Relaxed crystal structures

Cu2FeO2(BO3) (P21/c), relaxed in HSE06:
{"group": "P2_1/c", "cell": {"a": 3.093, "b": 12.051, "c": 9.578, "beta": 97.46}, "sites": [["Cu", "2a", 0, 0, 0], ["Cu", "2d", 0.5, 0, 0.5], ["Cu", "4e", 0.0674, 0.2216, 0.4868], ["Fe", "4e", 0.4227, 0.6198, 0.2686], ["B", "4e", 0.4525, 0.6319, 0.7373], ["O", "4e", 0.0235, 0.1459, 0.097], ["O", "4e", 0.1167, 0.0896, 0.3677], ["O", "4e", 0.3586, 0.7318, 0.6729], ["O", "4e", 0.4602, 0.5373, 0.6577], ["O", "4e", 0.4568, 0.1292, 0.6193]]}
